Relaxed structures from a DFT study of cleavage through a sheet of Ag on Cu sites in the (111) plane of Cu (Fm-3m); 4.52 Ag per nm² or 1 per 4 primitive cells of the plane, neutral cell, cut between atomic planes 2.06 Å apart

They can include metastable forms, forms that only their symmetry keeps from distorting, and reference structures, such as a clean host or a free molecule. Many lattices were held, and may come from another functional. Learned potentials proposed many of the starting structures, and made any amorphous part.

A slab (7 Cu atoms), relaxed in r2SCAN with the first atom held:
7
Lattice="2.5267 0 0 1.2634 2.1882 0 0 0 24.9" pbc="T T F"
Cu 1.261 0.731 12.439
Cu 1.269 0.735 6.287
Cu 2.527 1.462 8.33
Cu 2.527 0.003 10.38
Cu 2.522 1.459 14.498
Cu 2.522 0 16.548
Cu 1.254 0.727 18.591

A slab (28 Cu atoms), relaxed in r2SCAN with the first 4 atoms held:
28
Lattice="5.0534 0 0 2.5267 4.3764 0 0 0 24.9" pbc="T T F"
Cu 1.261 0.728 12.439
Cu 3.788 0.728 12.439
Cu 2.524 2.916 12.439
Cu 5.051 2.916 12.439
Cu 1.256 0.731 6.285
Cu 3.783 0.731 6.285
Cu 2.519 2.919 6.285
Cu 5.046 2.919 6.285
Cu 2.519 1.46 8.33
Cu 5.046 1.46 8.33
Cu 3.783 3.648 8.33
Cu 6.309 3.648 8.33
Cu 2.521 0.001 10.381
Cu 5.047 0.001 10.381
Cu 3.784 2.189 10.381
Cu 6.311 2.189 10.381
Cu 2.528 1.455 14.497
Cu 5.055 1.455 14.497
Cu 3.791 3.643 14.497
Cu 6.318 3.643 14.497
Cu 1.266 2.184 16.548
Cu 3.793 2.184 16.548
Cu 2.53 4.372 16.548
Cu 5.056 4.372 16.548
Cu 1.266 0.725 18.593
Cu 3.793 0.725 18.593
Cu 2.529 2.913 18.593
Cu 5.056 2.913 18.593

A slab (1 Ag and 27 Cu atoms), relaxed in r2SCAN with the first 4 atoms held:
28
Lattice="5.0534 0 0 2.5267 4.3764 0 0 0 24.9" pbc="T T F"
Cu 1.264 0.729 12.439
Cu 3.791 0.729 12.439
Cu 2.528 2.917 12.439
Cu 5.055 2.917 12.439
Cu 1.264 0.729 6.289
Cu 3.791 0.729 6.289
Cu 2.528 2.917 6.289
Cu 5.055 2.917 6.289
Cu 2.528 1.458 8.332
Cu 5.055 1.458 8.332
Cu 3.791 3.647 8.332
Cu 6.318 3.647 8.332
Cu 0.001 0 10.381
Cu 2.528 0 10.381
Cu 1.264 2.188 10.381
Cu 3.791 2.188 10.382
Cu 2.526 1.458 14.494
Cu 5.056 1.458 14.494
Cu 3.791 3.648 14.494
Cu 6.318 3.647 14.498
Cu 0.006 0.002 16.547
Cu 2.523 0.002 16.547
Cu 1.264 2.182 16.547
Cu 3.791 2.188 16.536
Cu 3.791 0.73 18.577
Cu 2.528 2.917 18.577
Cu 5.054 2.917 18.577
Ag 1.264 0.729 18.957

A periodic cell of the crystal with a sheet of the guest (AgCu27), relaxed in r2SCAN with its height free:
{"group": "R-3m", "cell": {"a": 5.053, "c": 43.797}, "sites": [["Ag", "3a", 0, 0, 0], ["Cu", "6c", 0, 0, 0.1429], ["Cu", "6c", 0, 0, 0.2855], ["Cu", "6c", 0, 0, 0.4298], ["Cu", "9e", 0, 0.5, 0], ["Cu", "18h", 0.0006, 0.5003, 0.8568], ["Cu", "18h", 0.0011, 0.5005, 0.4292], ["Cu", "18h", 0.0046, 0.5023, 0.284]]}
